Relaxed structures: Tl2HSeBr

Biaxial strain was applied to Tl2HSeBr in the (001) plane. Positive strain is tensile. Indices refer to the conventional cell of the ordered crystal (P21/m). The atoms and the rest of the lattice relaxed, so that the only stress is the imposed one.

Tl2HSeBr (P21/m), relaxed in PBEsol:
{"group": "P2_1/m", "cell": {"a": 6.348, "b": 4.696, "c": 9.282, "beta": 108.23}, "sites": [["Br", "2e", 0.2409, 0.25, 0.7002], ["H", "2e", 0.4528, 0.25, 0.2227], ["Se", "2e", 0.21, 0.25, 0.2021], ["Tl", "2e", 0.2677, 0.75, 0.4447], ["Tl", "2e", 0.2919, 0.75, 0.0057]]}

Tl2HSeBr (P21/m), relaxed in r2SCAN+rVV10:
{"group": "P2_1/m", "cell": {"a": 6.404, "b": 4.779, "c": 9.217, "beta": 107.41}, "sites": [["Br", "2e", 0.2362, 0.25, 0.7021], ["H", "2e", 0.4456, 0.25, 0.2176], ["Se", "2e", 0.2101, 0.25, 0.2033], ["Tl", "2e", 0.2698, 0.75, 0.4485], ["Tl", "2e", 0.2875, 0.75, 0.001]]}

Tl2HSeBr (P21/m), -1.2% biaxial strain in the (001) plane, relaxed in r2SCAN:
{"group": "P2_1/m", "cell": {"a": 6.516, "b": 4.776, "c": 9.495, "beta": 108.37}, "sites": [["Br", "2e", 0.2397, 0.25, 0.7009], ["H", "2e", 0.4443, 0.25, 0.2231], ["Se", "2e", 0.2107, 0.25, 0.2021], ["Tl", "2e", 0.2606, 0.75, 0.4448], ["Tl", "2e", 0.2894, 0.75, 0.0067]]}

Tl2HSeBr (P21/m), -1.2% biaxial strain in the (001) plane, relaxed in PBEsol:
{"group": "P2_1/m", "cell": {"a": 6.27, "b": 4.64, "c": 9.378, "beta": 107.73}, "sites": [["Br", "2e", 0.2421, 0.25, 0.6996], ["H", "2e", 0.4535, 0.25, 0.2236], ["Se", "2e", 0.2077, 0.25, 0.2028], ["Tl", "2e", 0.269, 0.75, 0.4443], ["Tl", "2e", 0.2933, 0.75, 0.0075]]}

Tl2HSeBr (P21/m), -1.2% biaxial strain in the (001) plane, relaxed in r2SCAN+rVV10:
{"group": "P2_1/m", "cell": {"a": 6.315, "b": 4.729, "c": 9.305, "beta": 106.77}, "sites": [["Br", "2e", 0.2382, 0.25, 0.702], ["H", "2e", 0.4471, 0.25, 0.2189], ["Se", "2e", 0.2081, 0.25, 0.2041], ["Tl", "2e", 0.2704, 0.75, 0.4479], ["Tl", "2e", 0.289, 0.75, 0.0031]]}

Tl2HSeBr (P21/m), +1.2% biaxial strain in the (001) plane, relaxed in r2SCAN:
{"group": "P2_1/m", "cell": {"a": 6.675, "b": 4.892, "c": 9.313, "beta": 109.28}, "sites": [["Br", "2e", 0.2388, 0.25, 0.704], ["H", "2e", 0.4423, 0.25, 0.221], ["Se", "2e", 0.2147, 0.25, 0.2026], ["Tl", "2e", 0.2564, 0.75, 0.4462], ["Tl", "2e", 0.2845, 0.75, 0.003]]}

Tl2HSeBr (P21/m), +1.2% biaxial strain in the (001) plane, relaxed in PBEsol:
{"group": "P2_1/m", "cell": {"a": 6.422, "b": 4.753, "c": 9.19, "beta": 108.71}, "sites": [["Br", "2e", 0.2403, 0.25, 0.7009], ["H", "2e", 0.452, 0.25, 0.2218], ["Se", "2e", 0.2121, 0.25, 0.2018], ["Tl", "2e", 0.266, 0.75, 0.4452], ["Tl", "2e", 0.2901, 0.75, 0.004]]}

Tl2HSeBr (P21/m), +1.2% biaxial strain in the (001) plane, relaxed in r2SCAN+rVV10:
{"group": "P2_1/m", "cell": {"a": 6.468, "b": 4.843, "c": 9.119, "beta": 107.81}, "sites": [["Br", "2e", 0.2355, 0.25, 0.7027], ["H", "2e", 0.4447, 0.25, 0.2161], ["Se", "2e", 0.2119, 0.25, 0.2033], ["Tl", "2e", 0.2689, 0.75, 0.4492], ["Tl", "2e", 0.2859, 0.75, 0.9998]]}

Tl2HSeBr (P21/m), +2.4% biaxial strain in the (001) plane, relaxed in r2SCAN:
{"group": "P2_1/m", "cell": {"a": 6.754, "b": 4.95, "c": 9.233, "beta": 109.84}, "sites": [["Br", "2e", 0.2388, 0.25, 0.7056], ["H", "2e", 0.4411, 0.25, 0.2199], ["Se", "2e", 0.2167, 0.25, 0.2036], ["Tl", "2e", 0.2541, 0.75, 0.4474], ["Tl", "2e", 0.2817, 0.75, 0.0021]]}

Tl2HSeBr (P21/m), +2.4% biaxial strain in the (001) plane, relaxed in PBEsol:
{"group": "P2_1/m", "cell": {"a": 6.498, "b": 4.809, "c": 9.108, "beta": 109.25}, "sites": [["Br", "2e", 0.2401, 0.25, 0.7019], ["H", "2e", 0.4511, 0.25, 0.2207], ["Se", "2e", 0.2142, 0.25, 0.2017], ["Tl", "2e", 0.2637, 0.75, 0.4456], ["Tl", "2e", 0.2879, 0.75, 0.0025]]}

Tl2HSeBr (P21/m), +2.4% biaxial strain in the (001) plane, relaxed in r2SCAN+rVV10:
{"group": "P2_1/m", "cell": {"a": 6.545, "b": 4.901, "c": 9.027, "beta": 108.27}, "sites": [["Br", "2e", 0.2343, 0.25, 0.7033], ["H", "2e", 0.4424, 0.25, 0.212], ["Se", "2e", 0.2138, 0.25, 0.2036], ["Tl", "2e", 0.2681, 0.75, 0.4507], ["Tl", "2e", 0.2826, 0.75, 0.9978]]}

Tl2HSeBr (P21/m), +2.4% biaxial strain in the (001) plane, other dimensions held, relaxed in r2SCAN:
{"group": "P2_1/m", "cell": {"a": 6.754, "b": 4.95, "c": 9.431, "beta": 109.3}, "sites": [["Br", "2e", 0.2438, 0.25, 0.7053], ["H", "2e", 0.4403, 0.25, 0.2256], ["Se", "2e", 0.2142, 0.25, 0.2034], ["Tl", "2e", 0.2468, 0.75, 0.4435], ["Tl", "2e", 0.2852, 0.75, 0.0084]]}

Tl2HSeBr (P21/m), +2.4% biaxial strain in the (001) plane, other dimensions held, relaxed in PBEsol:
{"group": "P2_1/m", "cell": {"a": 6.498, "b": 4.809, "c": 9.307, "beta": 108.61}, "sites": [["Br", "2e", 0.2464, 0.25, 0.7014], ["H", "2e", 0.4491, 0.25, 0.2256], ["Se", "2e", 0.2111, 0.25, 0.202], ["Tl", "2e", 0.2563, 0.75, 0.4419], ["Tl", "2e", 0.2912, 0.75, 0.009]]}

Tl2HSeBr (P21/m), +2.4% biaxial strain in the (001) plane, other dimensions held, relaxed in r2SCAN+rVV10:
{"group": "P2_1/m", "cell": {"a": 6.545, "b": 4.901, "c": 9.236, "beta": 107.67}, "sites": [["Br", "2e", 0.2395, 0.25, 0.7039], ["H", "2e", 0.4423, 0.25, 0.2171], ["Se", "2e", 0.2122, 0.25, 0.204], ["Tl", "2e", 0.2616, 0.75, 0.4474], ["Tl", "2e", 0.2842, 0.75, 0.0026]]}
